Relaxed structures from a DFT study of EtCOOH adsorbed on amorphous SiO2 with 4.1 F per nm²

They can include metastable forms and reference structures, such as a clean host or a free molecule. Learned potentials proposed many of the starting structures, and made any amorphous part.

A slab (C3F6H12O56Si29), relaxed in r2SCAN+rVV10 with the first 34 atoms held:
106
Lattice="12.0481 0 0 -0.1842 12.0409 0 0 0 31" pbc="T T F"
H 6.495 8.504 5
H 1.397 2.37 5.221
H 5.891 4.253 5.189
H 11.44 11.547 5.236
O 0.269 11.591 5.618
O 0.771 2.226 5.933
O 8.161 3.645 6.092
H 10.633 4.226 6.212
Si 6.606 3.958 6.436
Si 6.571 8.685 6.449
Si 0.771 0.764 6.654
O 7.192 10.182 6.744
H 2.94 4.14 6.884
Si 9.444 3.98 7.027
O 5.941 2.668 7.147
O 7.549 7.546 7.092
O 5.076 8.57 7.086
O 2.237 0.405 7.21
O 6.488 5.182 7.481
O 9.145 0.083 7.704
O 11.695 0.874 7.784
O 9.067 5.368 7.81
O 3.884 10.753 7.875
O 9.703 2.679 7.951
Si 7.654 6.183 7.968
Si 7.948 10.878 8
Si 3.326 0.06 8.346
Si 10.2 1.178 8.301
Si 4.285 9.267 8.312
O 8.806 9.659 8.647
O 2.967 8.441 8.835
O 6.863 11.426 9.101
O 5.329 9.28 9.562
O 2.308 11.819 9.685
Si 3.017 4.295 8.33
O 3.001 5.888 8.477
O 4.467 1.173 8.647
Si 5.37 2.51 8.67
O 4.408 3.772 8.986
O 1.82 3.572 9.147
O 7.29 6.438 9.521
Si 2.843 7.028 9.581
O 6.565 2.649 9.776
O 10.345 1.093 9.9
Si 9.174 9.461 10.22
O 1.405 6.794 10.299
O 11.696 3.324 10.504
O 10.662 9.962 10.501
Si 1.263 3.305 10.648
O 4.128 7.045 10.576
O 9.046 3.179 10.748
O 8.99 7.944 10.727
Si 7.098 11.486 10.71
Si 10.457 2.372 10.896
H 4.952 4.417 10.888
Si 4.971 8.401 10.925
Si 7.62 2.436 10.989
Si 7.652 7.064 10.959
Si 1.976 0.273 11.129
O 7.951 0.86 11.059
O 8.149 10.342 11.097
O 1.817 1.891 11.203
O 0.303 11.754 11.305
O 6.402 7.941 11.525
O 1.683 4.554 11.631
O 5.849 11.341 11.732
O 4.416 2.383 11.811
O 4.813 4.589 11.836
Si 1.173 6.101 11.753
Si 11.422 10.554 11.793
O 4.003 9.261 11.887
O 7.991 5.909 12.029
O 0.251 9.309 12.333
O 2.694 11.59 12.264
O 10.753 1.82 12.375
C 4.44 3.434 12.415
O 11.702 6.102 12.35
O 7.189 2.797 12.515
O 1.934 7.142 12.756
O 10.392 11.221 12.872
Si 3.343 10.281 12.965
Si 10.336 0.688 13.439
Si 1.147 8.449 13.373
Si 5.898 11.369 13.372
Si 8.551 5.645 13.504
F 9.239 4.225 13.557
Si 7.458 1.88 13.837
F 7.087 10.454 13.847
O 8.821 1.017 13.873
H 2.264 2.464 13.929
C 4.087 3.626 13.86
Si 11.294 6.481 13.893
O 9.697 6.698 13.941
O 2.28 9.469 13.894
O 4.519 10.784 13.94
O 6.265 0.807 13.958
H 3.606 4.602 13.961
H 3.72 1.54 14.297
C 3.233 2.505 14.427
H 5.035 3.718 14.404
O 0.064 7.792 14.399
F 7.376 5.689 14.533
F 11.258 0.848 14.701
F 11.69 5.278 14.826
F 7.381 2.825 15.084
H 3.058 2.663 15.491

A slab (C3F6H12O56Si29), relaxed in r2SCAN+rVV10 with the first 34 atoms held:
106
Lattice="12.0481 0 0 -0.1842 12.0409 0 0 0 31" pbc="T T F"
H 6.495 8.504 5
H 1.397 2.37 5.221
H 5.891 4.253 5.189
H 11.44 11.547 5.236
O 0.269 11.591 5.618
O 0.771 2.226 5.933
O 8.161 3.645 6.092
H 10.633 4.226 6.212
Si 6.606 3.958 6.436
Si 6.571 8.685 6.449
Si 0.771 0.764 6.654
O 7.192 10.182 6.744
H 2.94 4.14 6.884
Si 9.444 3.98 7.027
O 5.941 2.668 7.147
O 7.549 7.546 7.092
O 5.076 8.57 7.086
O 2.237 0.405 7.21
O 6.488 5.182 7.481
O 9.145 0.083 7.704
O 11.695 0.874 7.784
O 9.067 5.368 7.81
O 3.884 10.753 7.875
O 9.703 2.679 7.951
Si 7.654 6.183 7.968
Si 7.948 10.878 8
Si 3.326 0.06 8.346
Si 10.2 1.178 8.301
Si 4.285 9.267 8.312
O 8.806 9.659 8.647
O 2.967 8.441 8.835
O 6.863 11.426 9.101
O 5.329 9.28 9.562
O 2.308 11.819 9.685
Si 3.016 4.301 8.329
O 3.023 5.895 8.469
O 4.47 1.164 8.659
Si 5.358 2.514 8.66
O 4.381 3.745 8.991
O 1.801 3.605 9.146
O 7.318 6.447 9.524
Si 2.852 7.027 9.577
O 6.534 2.617 9.784
O 10.344 1.097 9.902
Si 9.186 9.475 10.22
O 1.397 6.796 10.267
O 11.729 3.282 10.54
O 10.665 10.022 10.492
O 4.122 7.04 10.596
O 9.042 3.186 10.747
Si 1.296 3.322 10.661
O 9.015 7.959 10.736
Si 7.107 11.489 10.708
Si 10.453 2.371 10.906
Si 4.966 8.404 10.932
Si 7.614 2.439 10.973
Si 7.66 7.092 10.959
Si 1.997 0.299 11.129
O 7.961 0.865 11.054
O 8.156 10.35 11.1
O 1.961 1.934 11.207
O 0.306 11.836 11.332
O 6.42 7.989 11.496
O 1.679 4.587 11.634
Si 1.152 6.129 11.726
O 5.856 11.352 11.734
O 3.96 9.31 11.813
Si 11.411 10.623 11.79
O 7.965 5.947 12.055
O 11.683 6.131 12.326
O 0.246 9.381 12.328
O 2.722 11.634 12.272
O 10.713 1.844 12.4
H 4.211 5.04 12.403
O 7.109 2.799 12.473
O 1.903 7.19 12.716
Si 3.35 10.288 12.941
O 10.364 11.265 12.867
H 4.214 3.509 13.293
C 4.493 4.563 13.341
H 5.574 4.629 13.428
Si 1.13 8.492 13.352
Si 5.899 11.369 13.375
Si 10.269 0.717 13.456
Si 8.533 5.688 13.527
F 9.183 4.249 13.57
Si 7.376 1.911 13.815
O 4.796 7.343 13.833
O 6.19 0.827 13.936
O 8.746 1.054 13.862
Si 11.293 6.51 13.875
O 9.699 6.722 13.944
O 2.276 9.499 13.88
F 7.117 10.509 13.868
O 4.535 10.744 13.932
O 0.049 7.831 14.374
H 2.74 5.101 14.523
C 3.826 5.237 14.524
F 7.393 5.755 14.593
C 4.092 6.712 14.585
F 11.155 0.865 14.744
F 11.714 5.308 14.799
F 7.282 2.872 15.048
H 4.165 4.809 15.473
O 3.43 7.294 15.608
H 3.639 8.24 15.575

A slab (C3F6H12O56Si29), relaxed in r2SCAN+rVV10 with the first 34 atoms held:
106
Lattice="12.0481 0 0 -0.1842 12.0409 0 0 0 31" pbc="T T F"
H 6.495 8.504 5
H 1.397 2.37 5.221
H 5.891 4.253 5.189
H 11.44 11.547 5.236
O 0.269 11.591 5.618
O 0.771 2.226 5.933
O 8.161 3.645 6.092
H 10.633 4.226 6.212
Si 6.606 3.958 6.436
Si 6.571 8.685 6.449
Si 0.771 0.764 6.654
O 7.192 10.182 6.744
H 2.94 4.14 6.884
Si 9.444 3.98 7.027
O 5.941 2.668 7.147
O 7.549 7.546 7.092
O 5.076 8.57 7.086
O 2.237 0.405 7.21
O 6.488 5.182 7.481
O 9.145 0.083 7.704
O 11.695 0.874 7.784
O 9.067 5.368 7.81
O 3.884 10.753 7.875
O 9.703 2.679 7.951
Si 7.654 6.183 7.968
Si 7.948 10.878 8
Si 3.326 0.06 8.346
Si 10.2 1.178 8.301
Si 4.285 9.267 8.312
O 8.806 9.659 8.647
O 2.967 8.441 8.835
O 6.863 11.426 9.101
O 5.329 9.28 9.562
O 2.308 11.819 9.685
Si 3.012 4.298 8.329
O 3.024 5.892 8.481
O 4.47 1.164 8.657
Si 5.358 2.514 8.66
O 4.378 3.745 8.992
O 1.794 3.6 9.138
O 7.317 6.452 9.521
Si 2.845 7.03 9.58
O 6.533 2.624 9.781
O 10.34 1.099 9.903
Si 9.192 9.484 10.218
O 1.396 6.803 10.275
O 11.723 3.284 10.536
O 10.669 10.034 10.484
O 4.128 7.041 10.603
Si 1.292 3.319 10.656
O 9.027 7.965 10.732
Si 7.107 11.492 10.709
O 9.037 3.188 10.753
Si 10.449 2.373 10.907
Si 7.671 7.104 10.949
Si 4.965 8.425 10.944
Si 7.606 2.445 10.978
Si 1.999 0.298 11.133
O 7.953 0.871 11.056
O 8.162 10.355 11.098
O 1.955 1.932 11.199
O 0.31 11.83 11.339
O 6.428 8 11.484
O 1.683 4.587 11.62
Si 1.147 6.122 11.732
O 5.858 11.345 11.731
O 3.937 9.336 11.787
Si 11.408 10.623 11.793
H 4.551 5.715 12.034
O 7.962 5.951 12.039
O 11.677 6.116 12.331
O 0.221 9.365 12.33
O 2.722 11.644 12.281
O 10.714 1.846 12.4
O 7.089 2.811 12.472
O 1.895 7.181 12.723
O 4.511 5.241 12.884
Si 3.341 10.29 12.95
O 10.357 11.269 12.865
Si 1.123 8.488 13.351
Si 5.896 11.366 13.373
Si 10.26 0.721 13.455
Si 8.526 5.68 13.51
F 9.174 4.243 13.561
O 4.735 7.345 13.627
Si 7.361 1.917 13.811
O 6.183 0.826 13.93
O 8.737 1.067 13.853
C 4.557 6.169 13.859
Si 11.285 6.502 13.877
O 9.689 6.715 13.94
O 2.258 9.502 13.872
F 7.122 10.514 13.863
O 4.538 10.732 13.926
O 0.045 7.82 14.378
F 7.368 5.75 14.558
F 11.139 0.866 14.748
F 11.692 5.303 14.81
F 7.269 2.874 15.047
H 3.337 5.141 15.215
C 4.343 5.575 15.217
H 5.027 4.728 15.32
H 3.825 7.423 16.213
C 4.515 6.588 16.334
H 5.526 6.994 16.332
H 4.33 6.122 17.301

A slab (C3F6H12O56Si29), relaxed in r2SCAN+rVV10 with the first 34 atoms held:
106
Lattice="12.0481 0 0 -0.1842 12.0409 0 0 0 31" pbc="T T F"
H 6.495 8.504 5
H 1.397 2.37 5.221
H 5.891 4.253 5.189
H 11.44 11.547 5.236
O 0.269 11.591 5.618
O 0.771 2.226 5.933
O 8.161 3.645 6.092
H 10.633 4.226 6.212
Si 6.606 3.958 6.436
Si 6.571 8.685 6.449
Si 0.771 0.764 6.654
O 7.192 10.182 6.744
H 2.94 4.14 6.884
Si 9.444 3.98 7.027
O 5.941 2.668 7.147
O 7.549 7.546 7.092
O 5.076 8.57 7.086
O 2.237 0.405 7.21
O 6.488 5.182 7.481
O 9.145 0.083 7.704
O 11.695 0.874 7.784
O 9.067 5.368 7.81
O 3.884 10.753 7.875
O 9.703 2.679 7.951
Si 7.654 6.183 7.968
Si 7.948 10.878 8
Si 3.326 0.06 8.346
Si 10.2 1.178 8.301
Si 4.285 9.267 8.312
O 8.806 9.659 8.647
O 2.967 8.441 8.835
O 6.863 11.426 9.101
O 5.329 9.28 9.562
O 2.308 11.819 9.685
Si 2.996 4.296 8.33
O 2.998 5.891 8.477
O 4.474 1.16 8.658
Si 5.352 2.518 8.659
O 4.367 3.743 8.988
O 1.777 3.597 9.134
O 7.311 6.46 9.519
Si 2.84 7.028 9.581
O 6.533 2.632 9.78
O 10.347 1.104 9.903
Si 9.184 9.485 10.222
O 1.393 6.829 10.29
O 10.664 10.031 10.494
O 11.743 3.278 10.586
O 4.122 7.039 10.591
Si 1.315 3.319 10.671
O 9.006 7.971 10.742
Si 7.101 11.499 10.707
O 9.047 3.189 10.752
Si 10.459 2.37 10.92
Si 4.967 8.399 10.922
Si 7.612 2.453 10.969
Si 7.664 7.086 10.957
Si 2.005 0.301 11.13
O 7.949 0.877 11.053
O 8.151 10.358 11.1
O 2 1.926 11.159
O 0.315 11.833 11.354
O 6.404 7.953 11.522
O 1.74 4.603 11.593
Si 1.183 6.122 11.742
O 5.847 11.357 11.729
Si 11.417 10.617 11.796
O 3.998 9.267 11.879
O 7.989 5.928 12.029
O 0.239 9.364 12.329
O 2.74 11.622 12.261
O 10.684 1.824 12.412
O 11.717 6.093 12.355
O 7.096 2.821 12.467
O 1.926 7.186 12.737
O 10.364 11.249 12.877
Si 3.348 10.286 12.96
H 4.042 3.202 13.071
Si 1.132 8.482 13.356
Si 5.885 11.388 13.37
Si 10.234 0.698 13.453
Si 8.541 5.668 13.508
F 9.178 4.226 13.576
O 8.709 1.037 13.847
Si 7.358 1.924 13.804
O 6.16 0.851 13.92
O 1.393 2.563 13.883
H 3.337 4.556 13.941
Si 11.304 6.486 13.892
O 9.706 6.7 13.932
O 2.264 9.502 13.884
F 7.109 10.535 13.865
O 4.533 10.754 13.943
C 3.992 3.691 14.046
H 4.988 4.048 14.309
O 0.053 7.818 14.38
F 7.365 5.757 14.534
F 11.062 0.817 14.795
C 2.091 2.224 14.811
F 11.693 5.308 14.855
C 3.471 2.739 15.106
F 7.283 2.869 15.05
H 4.124 1.872 15.231
H 0.783 1.07 15.489
O 1.696 1.311 15.718
H 3.432 3.215 16.091
